Relaxed structures: Cs2MoF6

In Cs2MoF6, one Cs atom in 6 was replaced by K, Rb or Ba. All runs used one cell of 27 atoms, in which the atoms and the lattice relaxed.

Cs2MoF6 (P-3m1), spin-polarized, relaxed in revPBE0:
{"group": "P-3m1", "cell": {"a": 6.452, "c": 5.407}, "sites": [["Cs", "2d", "1/3", "2/3", 0.7041], ["F", "6i", 0.1443, 0.2885, 0.2077], ["Mo", "1a", 0, 0, 0]]}

Cs2MoF6 (P-3m1), spin-polarized, relaxed in HSE06:
{"group": "P-3m1", "cell": {"a": 6.328, "c": 5.18}, "sites": [["Cs", "2d", "1/3", "2/3", 0.698], ["F", "6i", 0.1468, 0.2936, 0.2151], ["Mo", "1a", 0, 0, 0]]}

K substituting for Cs in Cs2MoF6 (P-3m1), 1 in 6, spin-polarized, relaxed in r2SCAN:
{"group": "R3", "cell": {"a": 10.824, "c": 14.915}, "sites": [["Cs", "3a", 0, 0, 0.2313], ["Cs", "3a", 0, 0, 0.5675], ["Cs", "9b", 0.0007, 0.3351, 0.4337], ["F", "9b", 0.0032, 0.816, 0.7375], ["F", "9b", 0.0088, 0.5206, 0.5928], ["F", "9b", 0.1499, 0.6702, 0.0706], ["F", "9b", 0.1546, 0.8134, 0.5924], ["F", "9b", 0.1551, 0.8207, 0.2613], ["F", "9b", 0.1623, 0.6671, 0.7356], ["K", "3a", 0, 0, 0.9329], ["Mo", "9b", 0.0034, 0.667, 0.6655]]}

K substituting for Cs in Cs2MoF6 (P-3m1), 1 in 6, spin-polarized, relaxed in PBEsol:
{"group": "R3", "cell": {"a": 10.717, "c": 15.038}, "sites": [["Cs", "3a", 0, 0, 0.2345], ["Cs", "3a", 0, 0, 0.5679], ["Cs", "9b", 0.0057, 0.3367, 0.4337], ["F", "9b", 0.0002, 0.5192, 0.9263], ["F", "9b", 0.0006, 0.8269, 0.0701], ["F", "9b", 0.0038, 0.8175, 0.7361], ["F", "9b", 0.0105, 0.5166, 0.5938], ["F", "9b", 0.1527, 0.6709, 0.07], ["F", "9b", 0.1605, 0.8158, 0.5937], ["K", "3a", 0, 0, 0.9307], ["Mo", "9b", 0.0007, 0.6725, 0.9986]]}

K substituting for Cs in Cs2MoF6 (P-3m1), 1 in 6, spin-polarized, relaxed in revPBE0:
{"group": "R3", "cell": {"a": 11.132, "c": 16.238}, "sites": [["Cs", "3a", 0, 0, 0.23], ["Cs", "3a", 0, 0, 0.572], ["Cs", "9b", 0.0078, 0.3407, 0.4388], ["F", "9b", 0.0016, 0.5209, 0.9296], ["F", "9b", 0.0018, 0.8239, 0.065], ["F", "9b", 0.0044, 0.8103, 0.7288], ["F", "9b", 0.0084, 0.522, 0.5968], ["F", "9b", 0.1465, 0.6724, 0.0641], ["F", "9b", 0.1495, 0.8062, 0.5959], ["K", "3a", 0, 0, 0.9502], ["Mo", "9b", 0.0026, 0.6726, 0.9969]]}

K substituting for Cs in Cs2MoF6 (P-3m1), 1 in 6, spin-polarized, relaxed in HSE06:
{"group": "R3", "cell": {"a": 10.924, "c": 15.49}, "sites": [["Cs", "3a", 0, 0, 0.5626], ["Cs", "3a", 0, 0, 0.9008], ["Cs", "9b", 0.0004, 0.3286, 0.1038], ["F", "9b", 0.0006, 0.5164, 0.2621], ["F", "9b", 0.0011, 0.8261, 0.4007], ["F", "9b", 0.0033, 0.8129, 0.066], ["F", "9b", 0.009, 0.5207, 0.9284], ["F", "9b", 0.1489, 0.6714, 0.4006], ["F", "9b", 0.1522, 0.8092, 0.9275], ["K", "3a", 0, 0, 0.2762], ["Mo", "9b", 0.0017, 0.6714, 0.3311]]}

Rb substituting for Cs in Cs2MoF6 (P-3m1), 1 in 6, spin-polarized, relaxed in r2SCAN:
{"group": "R3", "cell": {"a": 10.845, "c": 14.84}, "sites": [["Cs", "3a", 0, 0, 0.5731], ["Cs", "3a", 0, 0, 0.8966], ["Cs", "9b", 0.002, 0.3288, 0.766], ["F", "9b", 0.0052, 0.8183, 0.0735], ["F", "9b", 0.0102, 0.5242, 0.9261], ["F", "9b", 0.1434, 0.807, 0.5926], ["F", "9b", 0.1533, 0.6683, 0.404], ["F", "9b", 0.1554, 0.6696, 0.0738], ["F", "9b", 0.168, 0.8262, 0.9294], ["Mo", "9b", 0.0079, 0.6708, 0.0002], ["Rb", "3a", 0, 0, 0.2334]]}

Rb substituting for Cs in Cs2MoF6 (P-3m1), 1 in 6, spin-polarized, relaxed in PBEsol:
{"group": "R3", "cell": {"a": 10.755, "c": 14.91}, "sites": [["Cs", "3a", 0, 0, 0.5684], ["Cs", "3a", 0, 0, 0.9015], ["Cs", "9b", 0.0014, 0.3336, 0.7658], ["F", "9b", 0.0025, 0.8193, 0.0724], ["F", "9b", 0.007, 0.5175, 0.9274], ["F", "9b", 0.1491, 0.8149, 0.5941], ["F", "9b", 0.1513, 0.6686, 0.4051], ["F", "9b", 0.1562, 0.6676, 0.072], ["F", "9b", 0.1575, 0.8186, 0.9276], ["Mo", "9b", 0.004, 0.6677, 0.9999], ["Rb", "3a", 0, 0, 0.2374]]}

Rb substituting for Cs in Cs2MoF6 (P-3m1), 1 in 6, spin-polarized, relaxed in revPBE0:
{"group": "R3", "cell": {"a": 11.177, "c": 15.957}, "sites": [["Cs", "3a", 0, 0, 0.2427], ["Cs", "3a", 0, 0, 0.561], ["Cs", "9b", 0.0003, 0.3414, 0.1006], ["F", "9b", 0.0057, 0.8114, 0.7345], ["F", "9b", 0.011, 0.5279, 0.5966], ["F", "9b", 0.1376, 0.8004, 0.2625], ["F", "9b", 0.1496, 0.6671, 0.7352], ["F", "9b", 0.1502, 0.6704, 0.0647], ["F", "9b", 0.1629, 0.821, 0.5998], ["Mo", "9b", 0.008, 0.6694, 0.6657], ["Rb", "3a", 0, 0, 0.9169]]}

Rb substituting for Cs in Cs2MoF6 (P-3m1), 1 in 6, spin-polarized, relaxed in HSE06:
{"group": "R3", "cell": {"a": 10.963, "c": 15.252}, "sites": [["Cs", "3a", 0, 0, 0.2394], ["Cs", "3a", 0, 0, 0.5612], ["Cs", "9b", 0.0034, 0.3404, 0.1008], ["F", "9b", 0.0052, 0.8155, 0.7377], ["F", "9b", 0.0106, 0.5261, 0.5949], ["F", "9b", 0.1407, 0.804, 0.2608], ["F", "9b", 0.1515, 0.6688, 0.068], ["F", "9b", 0.1524, 0.6692, 0.7386], ["F", "9b", 0.1654, 0.8238, 0.5979], ["Mo", "9b", 0.0078, 0.6704, 0.6665], ["Rb", "3a", 0, 0, 0.9036]]}

Ba substituting for Cs in Cs2MoF6 (P-3m1), 1 in 6, spin-polarized, relaxed in r2SCAN:
{"group": "R3", "cell": {"a": 10.722, "c": 14.679}, "sites": [["Ba", "3a", 0, 0, 0.8894], ["Cs", "3a", 0, 0, 0.2398], ["Cs", "3a", 0, 0, 0.5687], ["Cs", "9b", 0.0066, 0.3372, 0.0965], ["F", "9b", 0.0037, 0.8306, 0.744], ["F", "9b", 0.0343, 0.5277, 0.5926], ["F", "9b", 0.1445, 0.8052, 0.2587], ["F", "9b", 0.1461, 0.6703, 0.074], ["F", "9b", 0.1683, 0.6744, 0.7408], ["F", "9b", 0.1718, 0.8216, 0.5927], ["Mo", "9b", 0.0132, 0.6743, 0.6682]]}

Ba substituting for Cs in Cs2MoF6 (P-3m1), 1 in 6, spin-polarized, relaxed in PBEsol:
{"group": "R3", "cell": {"a": 10.623, "c": 14.713}, "sites": [["Ba", "3a", 0, 0, 0.8879], ["Cs", "3a", 0, 0, 0.2402], ["Cs", "3a", 0, 0, 0.5686], ["Cs", "9b", 0.0082, 0.3373, 0.096], ["F", "9b", 0.0041, 0.8309, 0.7436], ["F", "9b", 0.0362, 0.5296, 0.593], ["F", "9b", 0.1455, 0.8055, 0.2588], ["F", "9b", 0.1465, 0.6684, 0.073], ["F", "9b", 0.1682, 0.6751, 0.7423], ["F", "9b", 0.1759, 0.8225, 0.593], ["Mo", "9b", 0.0141, 0.6753, 0.6681]]}
